Relaxed structures from a DFT study of these cases:
- a top Ti atom (originally bonded to 4 O and 2 F) carrying 2 Cl (the surface has 2 F fewer) on fluorinated anatase TiO2(101), with 10.3 F per nm²
- the reaction Ti* + 4 F* + 2 HCl(g) → Ti vacancy + TiF2Cl2(g) + 2 HF(g) at a top Ti atom (originally bonded to 4 O and 2 F) on fluorinated anatase TiO2(101), with 10.3 F per nm²
- the reaction TiCl* + F* + SiCl4(g) → TiCl2* + SiFCl3(g) at a top Ti atom (originally bonded to 4 O and 2 F) on fluorinated anatase TiO2(101), with 10.3 F per nm²
- the reaction Ti* + 4 F* + 2 SiCl4(g) → Ti vacancy + TiF2Cl2(g) + 2 SiFCl3(g) at a top Ti atom (originally bonded to 4 O and 2 F) on fluorinated anatase TiO2(101), with 10.3 F per nm²
- the reaction Ti* + 4 F* → Ti vacancy + TiF4(g) at a top Ti atom (originally bonded to 4 O and 2 F) on fluorinated anatase TiO2(101), with 10.3 F per nm²
- the reaction TiCl* + F* + HCl(g) → TiCl2* + HF(g) at a top Ti atom (originally bonded to 4 O and 2 F) on fluorinated anatase TiO2(101), with 10.3 F per nm²
- the reaction TiCl2* + 2 F* → Ti vacancy + TiF2Cl2(g) at a top Ti atom (originally bonded to 4 O and 2 F) on fluorinated anatase TiO2(101), with 10.3 F per nm²
- a top Ti atom (originally bonded to 4 O and 2 F) carrying 1 Cl (the surface has 1 F fewer) on fluorinated anatase TiO2(101), with 10.3 F per nm²

They can include metastable forms and reference structures, such as a clean host or a free molecule. Learned potentials proposed many of the starting structures, and made any amorphous part.

A slab (2 Cl, 22 F, 84 O and 48 Ti atoms), relaxed in r2SCAN+rVV10 with the first 42 atoms held:
156
Lattice="11.3252 0 0 0 10.2475 0 0 0 35" pbc="T T F"
F 3.767 3.546 6.002
F 7.538 3.544 6.002
F 11.314 3.545 6
F 1.879 8.669 6.002
F 5.65 8.667 6.001
F 9.429 8.669 6.001
F 3.764 1.224 7.089
F 7.542 1.224 7.09
F 11.317 1.224 7.089
F 1.877 6.347 7.089
F 5.652 6.347 7.089
F 9.429 6.348 7.089
Ti 3.766 3.128 7.697
Ti 7.542 3.128 7.697
Ti 11.317 3.127 7.695
Ti 1.878 8.25 7.697
Ti 5.652 8.25 7.696
Ti 9.428 8.251 7.696
O 1.878 3.411 7.979
O 5.653 3.412 7.981
O 9.428 3.411 7.98
O 3.765 8.535 7.982
O 7.541 8.535 7.98
O 11.316 8.536 7.98
O 3.765 4.921 8.495
O 7.541 4.921 8.493
O 11.316 4.92 8.493
O 1.878 10.044 8.495
O 5.653 10.044 8.493
O 9.428 10.045 8.494
Ti 3.766 0.142 8.724
Ti 7.541 0.141 8.724
Ti 11.317 0.142 8.724
Ti 1.879 5.265 8.725
Ti 5.654 5.265 8.725
Ti 9.43 5.266 8.725
O 3.767 1.957 9.402
O 7.542 1.957 9.403
O 11.316 1.958 9.403
O 1.879 7.081 9.402
O 5.655 7.081 9.403
O 9.43 7.081 9.403
O 1.878 4.926 10.567
O 5.653 4.928 10.568
O 9.43 4.928 10.568
O 3.767 10.049 10.568
O 7.541 10.048 10.568
O 11.315 10.049 10.568
Ti 3.766 1.679 11.264
Ti 7.541 1.671 11.261
Ti 11.316 1.678 11.264
Ti 1.879 6.804 11.265
Ti 5.654 6.806 11.263
Ti 9.428 6.806 11.264
O 1.879 2.029 11.464
O 5.655 2.025 11.467
O 9.428 2.025 11.467
O 3.766 7.154 11.463
O 7.541 7.154 11.461
O 11.317 7.154 11.464
O 3.767 3.505 12.03
O 7.541 3.504 12.024
O 11.315 3.505 12.03
O 1.879 8.629 12.037
O 5.654 8.629 12.035
O 9.428 8.629 12.035
Ti 1.879 3.856 12.221
Ti 5.657 3.856 12.219
Ti 9.427 3.856 12.218
Ti 3.767 8.981 12.224
Ti 7.541 8.974 12.239
Ti 11.316 8.979 12.224
O 3.763 0.591 12.905
O 7.542 0.584 12.908
O 11.32 0.591 12.905
O 1.88 5.719 12.902
O 5.663 5.721 12.905
O 9.42 5.721 12.905
O 1.879 3.569 14.094
O 5.661 3.568 14.091
O 9.422 3.568 14.091
O 3.774 8.684 14.1
O 7.541 8.671 14.112
O 11.308 8.684 14.1
Ti 3.765 0.294 14.774
Ti 7.541 0.29 14.774
Ti 11.318 0.293 14.774
Ti 1.878 5.429 14.771
Ti 5.657 5.431 14.77
Ti 9.424 5.43 14.77
O 5.653 0.647 14.969
O 9.43 0.647 14.969
O 1.879 0.651 14.969
O 3.768 5.792 14.958
O 7.542 5.782 14.994
O 11.315 5.791 14.957
O 3.765 2.126 15.532
O 7.541 2.121 15.542
O 11.318 2.126 15.532
O 5.66 7.246 15.583
O 9.422 7.246 15.583
O 1.878 7.25 15.557
Ti 1.879 2.472 15.744
Ti 5.653 2.468 15.736
Ti 9.431 2.467 15.735
Ti 3.767 7.597 15.76
Ti 7.542 7.595 15.808
Ti 11.317 7.596 15.759
O 1.879 4.365 16.421
O 5.633 4.359 16.413
O 9.451 4.359 16.412
O 0.003 9.483 16.431
O 3.755 9.483 16.431
O 7.542 9.482 16.429
O 1.879 2.214 17.608
O 5.641 2.208 17.598
O 9.443 2.208 17.597
O 3.766 7.333 17.622
O 11.317 7.334 17.622
O 7.542 7.365 17.709
Ti 5.646 4.052 18.24
Ti 9.439 4.051 18.239
Ti 1.879 4.056 18.254
Ti 3.766 9.184 18.268
Ti 7.542 9.202 18.27
Ti 11.317 9.184 18.267
O 7.542 4.364 18.444
O 3.76 4.403 18.491
O 11.323 4.402 18.491
O 1.879 9.517 18.517
O 5.65 9.544 18.48
O 9.433 9.544 18.48
O 3.762 0.774 19.041
O 7.542 0.807 19.022
O 11.322 0.774 19.04
O 5.661 5.869 19.044
O 9.423 5.869 19.045
O 1.879 5.893 19.057
Ti 1.878 1.061 19.335
Ti 5.651 1.071 19.317
Ti 9.43 1.071 19.318
Ti 3.767 6.179 19.329
Ti 11.313 6.179 19.329
Ti 7.541 6.075 19.407
F 1.879 2.967 19.906
F 5.632 2.969 19.894
F 9.452 2.968 19.894
F 3.79 8.089 19.912
F 11.293 8.089 19.911
Cl 7.541 8.219 20.496
F 1.879 0.645 21.03
F 5.662 0.643 21.012
F 9.422 0.642 21.012
F 3.787 5.763 21.025
F 11.297 5.763 21.025
Cl 7.542 5.186 21.419

A molecule (2 Cl, 2 F and 1 Ti atoms), relaxed in r2SCAN+rVV10:
5
pbc="F F F"
Ti 0.033 -0.044 0.075
F 0.157 0.639 1.673
F 0.629 -1.68 0.115
Cl 1.236 1.133 -1.31
Cl -2.054 -0.048 -0.554
